Relaxed structures from a DFT study of Al(Me-amd)Cl2 adsorbed on Al/Co-terminated CoAl(110)

They can include metastable forms and reference structures, such as a clean host or a free molecule. Learned potentials proposed many of the starting structures, and made any amorphous part.

A slab (Al33C4Cl2Co32H9N2), relaxed in rev-vdW-DF2 with the first 32 atoms held:
82
Lattice="9.8332 0 0 -3.2777 9.2708 0 0 0 25" pbc="T T F"
Al 0 0 6
Co 2.458 0 6
Al 4.917 0 6
Co 7.375 0 6
Co -0.819 2.318 6
Al 1.639 2.318 6
Co 4.097 2.318 6
Al 6.555 2.318 6
Al -1.639 4.635 6
Co 0.819 4.635 6
Al 3.278 4.635 6
Co 5.736 4.635 6
Co -2.458 6.953 6
Al 0 6.953 6
Co 2.458 6.953 6
Al 4.917 6.953 6
Co 0.819 1.159 8.007
Al 3.278 1.159 8.007
Co 5.736 1.159 8.007
Al 8.194 1.159 8.007
Al 0 3.477 8.007
Co 2.458 3.477 8.007
Al 4.917 3.477 8.007
Co 7.375 3.477 8.007
Co -0.819 5.794 8.007
Al 1.639 5.794 8.007
Co 4.097 5.794 8.007
Al 6.555 5.794 8.007
Al -1.639 8.112 8.007
Co 0.819 8.112 8.007
Al 3.278 8.112 8.007
Co 5.736 8.112 8.007
Al 1.65 2.321 9.978
Co 4.104 2.301 9.976
Al 6.565 2.327 10.021
Co 9.005 2.318 10.024
Al -1.635 4.631 10.031
Co 0.817 4.638 9.976
Al 3.272 4.623 10.009
Co 5.735 4.632 10.009
Al 0.005 6.956 9.997
Co 2.483 6.956 10.026
Al 4.917 6.962 10.023
Co 7.364 6.971 10.007
Co -0.82 9.268 9.993
Al 1.626 9.256 10
Co 4.105 9.264 10.04
Al 6.551 9.258 10.061
Co 0.922 1.204 11.901
Co 5.741 1.155 11.915
Co 2.44 3.429 11.919
Co 4.153 5.728 11.934
Co -0.779 5.83 11.927
Co 0.811 8.073 11.931
Co 7.373 3.454 12.045
Al 6.635 5.757 12.024
Al 8.272 1.162 12.113
Al 4.875 3.414 12.069
Al 0.016 3.514 12.079
Al 1.646 5.767 12.074
Al -1.609 8.131 12.133
Al 3.343 1.139 12.177
Co 5.775 7.994 12.151
Al 3.214 8.192 12.166
H 3.728 5.781 13.744
N 4.463 7.817 13.675
Al 6.42 1.297 14.134
N 8.362 0.803 14.161
C 5.435 8.679 14.152
Cl 6.801 3.575 14.417
C 4.241 6.552 14.392
H 0.519 1.496 14.531
H -0.765 2.693 14.773
H 5.148 6.093 14.797
C -0.51 1.638 14.909
H 6.729 7.172 15.023
H 3.516 6.733 15.207
C 6.388 8.194 15.218
H -2.55 8.822 15.269
Cl 5.577 0.551 15.968
H 9.293 1.414 15.987
H 5.892 8.223 16.207

A slab (Al33C4Cl2Co32H9N2), relaxed in rev-vdW-DF2 with the first 32 atoms held:
82
Lattice="9.8332 0 0 -3.2777 9.2708 0 0 0 25" pbc="T T F"
Al 0 0 6
Co 2.458 0 6
Al 4.917 0 6
Co 7.375 0 6
Co -0.819 2.318 6
Al 1.639 2.318 6
Co 4.097 2.318 6
Al 6.555 2.318 6
Al -1.639 4.635 6
Co 0.819 4.635 6
Al 3.278 4.635 6
Co 5.736 4.635 6
Co -2.458 6.953 6
Al 0 6.953 6
Co 2.458 6.953 6
Al 4.917 6.953 6
Co 0.819 1.159 8.007
Al 3.278 1.159 8.007
Co 5.736 1.159 8.007
Al 8.194 1.159 8.007
Al 0 3.477 8.007
Co 2.458 3.477 8.007
Al 4.917 3.477 8.007
Co 7.375 3.477 8.007
Co -0.819 5.794 8.007
Al 1.639 5.794 8.007
Co 4.097 5.794 8.007
Al 6.555 5.794 8.007
Al -1.639 8.112 8.007
Co 0.819 8.112 8.007
Al 3.278 8.112 8.007
Co 5.736 8.112 8.007
Al 0.006 0.007 10.048
Co 2.442 0.003 10.011
Co -0.811 2.323 10.002
Al 1.635 2.311 10.03
Co 4.094 2.327 9.995
Al 6.543 2.297 9.98
Co 0.814 4.624 10.044
Al 3.291 4.65 10.005
Co 5.745 4.628 9.978
Al -1.627 4.654 10.028
Co -2.439 6.949 10.017
Co 2.456 6.962 9.982
Al 4.921 6.952 10.005
Al 1.639 9.268 10.013
Co 4.098 9.258 9.979
Al -0.001 6.946 10.051
Co 5.75 1.154 11.931
Co 7.368 3.446 11.891
Co 2.536 3.479 11.925
Co 4.114 5.819 11.928
Co 0.841 8.121 11.95
Co 5.726 8.082 11.946
Al 8.178 1.133 12.022
Al 3.347 1.136 12.073
Co 0.905 1.194 12.075
Al 4.972 3.494 12.13
Co -0.818 5.769 12.094
Al 1.674 5.818 12.055
Al 6.532 5.768 12.094
Al -1.643 8.117 12.114
Al -0.048 3.438 12.154
Al 3.282 8.116 12.153
N 0.6 2.419 13.783
H 2.376 3.659 13.758
Al 7.592 3.607 14.157
C 1.813 2.953 14.436
Cl -0.805 5.415 14.502
C -0.149 1.655 14.684
H 2.518 2.178 14.772
N 8.444 2.008 14.947
H 1.517 0.334 15.045
H 6.482 8.845 15.208
H 1.53 3.598 15.289
H 7.655 0.075 15.364
C 0.493 0.499 15.396
Cl 6.007 4.053 15.585
H 6.58 1.452 15.74
C 7.618 1.102 15.76
H 0.494 0.668 16.486
H 7.961 1.096 16.806

A slab (Al33C4Cl2Co32H9N2), relaxed in rev-vdW-DF2 with the first 32 atoms held:
82
Lattice="9.8332 0 0 -3.2777 9.2708 0 0 0 25" pbc="T T F"
Al 0 0 6
Co 2.458 0 6
Al 4.917 0 6
Co 7.375 0 6
Co -0.819 2.318 6
Al 1.639 2.318 6
Co 4.097 2.318 6
Al 6.555 2.318 6
Al -1.639 4.635 6
Co 0.819 4.635 6
Al 3.278 4.635 6
Co 5.736 4.635 6
Co -2.458 6.953 6
Al 0 6.953 6
Co 2.458 6.953 6
Al 4.917 6.953 6
Co 0.819 1.159 8.007
Al 3.278 1.159 8.007
Co 5.736 1.159 8.007
Al 8.194 1.159 8.007
Al 0 3.477 8.007
Co 2.458 3.477 8.007
Al 4.917 3.477 8.007
Co 7.375 3.477 8.007
Co -0.819 5.794 8.007
Al 1.639 5.794 8.007
Co 4.097 5.794 8.007
Al 6.555 5.794 8.007
Al -1.639 8.112 8.007
Co 0.819 8.112 8.007
Al 3.278 8.112 8.007
Co 5.736 8.112 8.007
Co -0.817 2.316 9.976
Al 1.635 2.322 10.032
Co 4.098 2.322 10.009
Al 6.561 2.331 10.009
Co 0.827 4.636 10.024
Al 3.268 4.627 10.021
Al 8.183 4.633 9.978
Co 5.729 4.653 9.976
Co -2.458 6.956 9.993
Co 2.45 6.961 10.039
Al 4.929 6.968 10
Co -0.809 9.254 10.007
Al 1.638 9.262 10.023
Co 4.072 9.269 10.027
Al 6.55 9.268 9.997
Al 0.004 6.966 10.061
Co 0.778 1.124 11.927
Co 5.679 1.226 11.935
Co 7.392 3.525 11.918
Co -0.923 5.75 11.901
Co 4.091 5.799 11.916
Co 5.743 8.152 11.931
Al 3.197 1.197 12.023
Co 2.459 3.501 12.046
Al 8.187 1.186 12.074
Al -0.017 3.44 12.08
Al 4.958 3.54 12.07
Al 1.561 5.793 12.113
Al -1.67 8.093 12.133
Co 0.779 8.231 12.15
Al 6.489 5.815 12.177
Al 3.34 8.033 12.166
H 6.109 1.175 13.739
N 2.092 8.411 13.674
Al 3.411 5.658 14.134
N 1.47 6.155 14.163
C 1.119 7.55 14.15
C 5.59 0.407 14.387
Cl 3.028 3.382 14.418
H -0.522 5.463 14.527
H 4.682 0.868 14.788
H 0.761 4.265 14.773
C 0.506 5.32 14.908
H -0.177 9.058 15.018
H 6.314 0.23 15.204
C 0.164 8.036 15.216
H -0.731 7.409 15.267
H 0.533 5.544 15.987
Cl 4.256 6.405 15.966
H 0.659 8.008 16.206

A slab (Al33C4Cl2Co32H9N2), relaxed in rev-vdW-DF2 with the first 32 atoms held:
82
Lattice="9.8332 0 0 -3.2777 9.2708 0 0 0 25" pbc="T T F"
Al 0 0 6
Co 2.458 0 6
Al 4.917 0 6
Co 7.375 0 6
Co -0.819 2.318 6
Al 1.639 2.318 6
Co 4.097 2.318 6
Al 6.555 2.318 6
Al -1.639 4.635 6
Co 0.819 4.635 6
Al 3.278 4.635 6
Co 5.736 4.635 6
Co -2.458 6.953 6
Al 0 6.953 6
Co 2.458 6.953 6
Al 4.917 6.953 6
Co 0.819 1.159 8.007
Al 3.278 1.159 8.007
Co 5.736 1.159 8.007
Al 8.194 1.159 8.007
Al 0 3.477 8.007
Co 2.458 3.477 8.007
Al 4.917 3.477 8.007
Co 7.375 3.477 8.007
Co -0.819 5.794 8.007
Al 1.639 5.794 8.007
Co 4.097 5.794 8.007
Al 6.555 5.794 8.007
Al -1.639 8.112 8.007
Co 0.819 8.112 8.007
Al 3.278 8.112 8.007
Co 5.736 8.112 8.007
Al 0 0.007 10.021
Co 2.453 0.019 9.996
Al 4.925 0.004 10.005
Co 7.399 0.005 10.03
Al 1.64 2.311 10.048
Co 4.097 2.316 10.001
Al 6.545 2.302 10.018
Co 9.007 2.3 10.01
Al -1.629 4.642 10.018
Al 3.282 4.631 9.998
Co 5.743 4.615 9.983
Co 0.815 4.654 9.996
Al 4.906 6.94 10.014
Co 7.375 6.945 10.007
Al 0.006 6.953 10.035
Co 2.454 6.953 9.985
Co 5.737 1.121 11.947
Co 2.507 3.52 11.941
Co 7.402 3.476 11.939
Co 4.075 5.742 11.929
Co 0.862 8.149 11.931
Co 5.79 8.058 11.934
Al 0.056 3.464 11.989
Al -1.565 8.088 12.005
Co 0.804 1.05 12.059
Al 3.279 1.185 12.134
Al 6.511 5.735 12.058
Co -0.799 5.766 12.056
Al 1.659 5.813 12.126
Al 3.296 8.086 12.089
Al 4.964 3.455 12.183
Al 8.16 1.246 12.271
H 5.464 8.157 13.706
N 9.461 0.938 13.799
Al 7.889 3.736 14.176
Cl -1.241 5.983 14.378
C 6.029 8.862 14.392
C 0.243 1.808 14.703
H -2.864 8.377 14.684
H 1.895 0.438 14.958
N -0.275 2.989 14.968
H 5.354 8.91 15.268
C 1.475 1.332 15.429
H 2.248 2.113 15.414
H 1.275 4.357 15.476
Cl 6.532 3.518 15.849
C 0.427 3.833 15.949
H -0.27 4.581 16.336
H 1.248 1.107 16.485
H 0.797 3.241 16.795

A slab (Al33C4Cl2Co32H9N2), relaxed in rev-vdW-DF2 with the first 32 atoms held:
82
Lattice="9.8332 0 0 -3.2777 9.2708 0 0 0 25" pbc="T T F"
Al 0 0 6
Co 2.458 0 6
Al 4.917 0 6
Co 7.375 0 6
Co -0.819 2.318 6
Al 1.639 2.318 6
Co 4.097 2.318 6
Al 6.555 2.318 6
Al -1.639 4.635 6
Co 0.819 4.635 6
Al 3.278 4.635 6
Co 5.736 4.635 6
Co -2.458 6.953 6
Al 0 6.953 6
Co 2.458 6.953 6
Al 4.917 6.953 6
Co 0.819 1.159 8.007
Al 3.278 1.159 8.007
Co 5.736 1.159 8.007
Al 8.194 1.159 8.007
Al 0 3.477 8.007
Co 2.458 3.477 8.007
Al 4.917 3.477 8.007
Co 7.375 3.477 8.007
Co -0.819 5.794 8.007
Al 1.639 5.794 8.007
Co 4.097 5.794 8.007
Al 6.555 5.794 8.007
Al -1.639 8.112 8.007
Co 0.819 8.112 8.007
Al 3.278 8.112 8.007
Co 5.736 8.112 8.007
Al 4.917 0.009 10.007
Co -0.809 2.324 10.013
Co 4.074 2.333 10.013
Al 6.554 2.314 10.012
Al -1.629 4.638 10.045
Co 0.81 4.622 10.043
Al 3.275 4.631 10.039
Co 5.739 4.635 9.982
Co -2.44 6.938 9.999
Al 0.003 6.951 10.026
Co 2.463 6.961 9.979
Al 4.92 6.959 10.002
Co -0.813 9.27 9.985
Co 4.087 9.268 9.983
Al 6.548 9.26 9.983
Al 1.647 2.324 10.064
Co 0.812 1.054 11.902
Co 5.717 1.151 11.938
Co 4.119 5.829 11.921
Co 0.849 8.142 11.923
Co 5.75 8.116 11.921
Co 7.388 3.502 11.973
Al 1.671 5.828 12.017
Al 3.27 1.158 12.124
Al 8.152 1.157 12.072
Co 2.507 3.509 12.145
Al 4.975 3.472 12.073
Co -0.771 5.793 12.055
Al 6.537 5.796 12.075
Al -1.64 8.095 12.081
Al 3.302 8.128 12.147
Al 0.037 3.358 12.2
N 2.285 3.892 14.111
Al 8.128 4.157 14.111
H 3.888 5.272 14.217
N 0.053 3.189 14.266
Cl -0.738 6.234 14.395
H 0.589 1.138 14.621
H 8.665 1.47 14.596
H 4.269 3.624 14.775
C 1.215 3.747 14.847
C 3.493 4.406 14.781
C -0.19 1.863 14.913
H 3.326 4.717 15.819
H -0.223 1.957 16.009
Cl 7.041 3.885 15.963
C 1.138 4.106 16.311
H 1.413 5.159 16.465
H 0.113 3.975 16.674
H 1.814 3.488 16.923
